Relaxed structures: Fm-3m RbI(100) on Fd-3m ZnAl2S4(100)

2 cells of RbI(100) on 1 of ZnAl2S4(100), with [010] along [011]; the film is strained by −3.5% and −3.5% in the plane and +0.3% along its normal. The learned potential PET-MAD placed the film on the substrate, for up to three pairs of terminations. DFT then relaxed up to 6 Å on each side of the interface, with the rest of the substrate held and the rest of the film rigid, and the same atoms of each slab alone.

The interface (16 Al, 10 I, 10 Rb, 32 S and 8 Zn atoms), relaxed in r2SCAN+rVV10:
76
Lattice="7.0583 0 0 0 7.0583 0 0 0 51.84" pbc="T T F"
S 6.508 1.681 6.807
S 4.134 5.443 7.247
Al 5.408 0.062 7.684
Zn 6.99 2.797 8.662
S 1.976 0.064 9.501
Al 3.59 5.366 9.507
S 1.865 3.522 9.751
S 5.212 0.098 9.935
S 5.11 3.474 9.896
Al 3.441 1.74 10.097
Zn 0.277 0.055 11.038
S 3.499 5.2 12.112
Al 1.733 3.616 12.27
Al 5.269 3.596 12.274
S 0.013 1.943 12.375
S 3.484 1.966 12.353
S 7.054 5.215 12.358
Zn 3.529 0 13.53
S 1.635 3.529 14.686
S 5.423 3.529 14.686
Al 0 1.765 14.778
Al 0 5.294 14.778
S 1.635 0 14.87
S 5.423 0 14.87
Zn 3.529 3.529 16.025
S 0 1.635 17.181
S 0 5.423 17.181
Al 1.765 0 17.273
Al 5.294 0 17.273
S 3.529 1.635 17.365
S 3.529 5.423 17.365
Zn 0 3.529 18.521
S 1.894 0 19.677
S 5.164 0 19.677
Al 3.529 1.765 19.769
Al 3.529 5.294 19.769
S 1.894 3.529 19.86
S 5.164 3.529 19.86
Zn 0 0 21.016
S 3.537 1.933 22.185
S 7.041 1.948 22.218
S 3.527 5.212 22.208
Al 1.755 3.588 22.283
Al 5.277 3.602 22.289
S 7.046 5.204 22.436
Zn 3.703 0.053 23.557
Al 7.006 1.71 24.476
S 1.588 3.485 24.671
S 1.671 0.083 24.829
S 5.427 3.508 24.77
S 5.478 0.074 25.012
Al 0.021 5.378 25.006
Zn 3.492 2.767 25.788
Al 1.777 0.004 27.218
S 0.381 5.404 27.303
S 3.157 1.631 27.654
Rb 5.284 7.036 30
Rb 1.724 3.419 30.181
I 5.27 3.52 30.307
I 1.744 6.916 30.291
I 5.286 7.016 33.804
I 1.748 3.46 33.879
Rb 5.277 3.486 33.906
Rb 1.756 6.99 33.962
Rb 1.754 3.471 37.566
I 5.283 3.471 37.566
I 1.754 7 37.566
Rb 5.283 7 37.566
I 1.761 3.482 41.233
Rb 5.29 3.479 41.242
Rb 1.761 7.008 41.242
I 5.29 7.011 41.233
Rb 1.755 3.479 44.888
I 5.282 3.482 44.924
I 1.753 7.011 44.924
Rb 5.284 7.009 44.888

The strained slab of Fm-3m RbI(100) alone (10 I and 10 Rb atoms), relaxed in r2SCAN+rVV10:
20
Lattice="7.0583 0 0 0 7.0583 0 0 0 28" pbc="T T F"
I 5.303 3.479 6.637
I 1.761 6.995 6.648
Rb 1.774 3.463 6.712
Rb 5.294 7.002 6.678
Rb 5.292 3.469 10.32
Rb 1.757 6.982 10.328
I 5.285 7 10.335
I 1.758 3.453 10.357
Rb 1.761 3.467 14.005
I 5.29 3.467 14.005
I 1.761 6.996 14.005
Rb 5.29 6.996 14.005
I 1.768 3.477 17.671
Rb 5.297 3.474 17.681
Rb 1.768 7.004 17.681
I 5.297 7.006 17.671
Rb 1.761 3.475 21.327
Rb 5.29 7.004 21.327
I 5.289 3.478 21.363
I 1.76 7.007 21.363
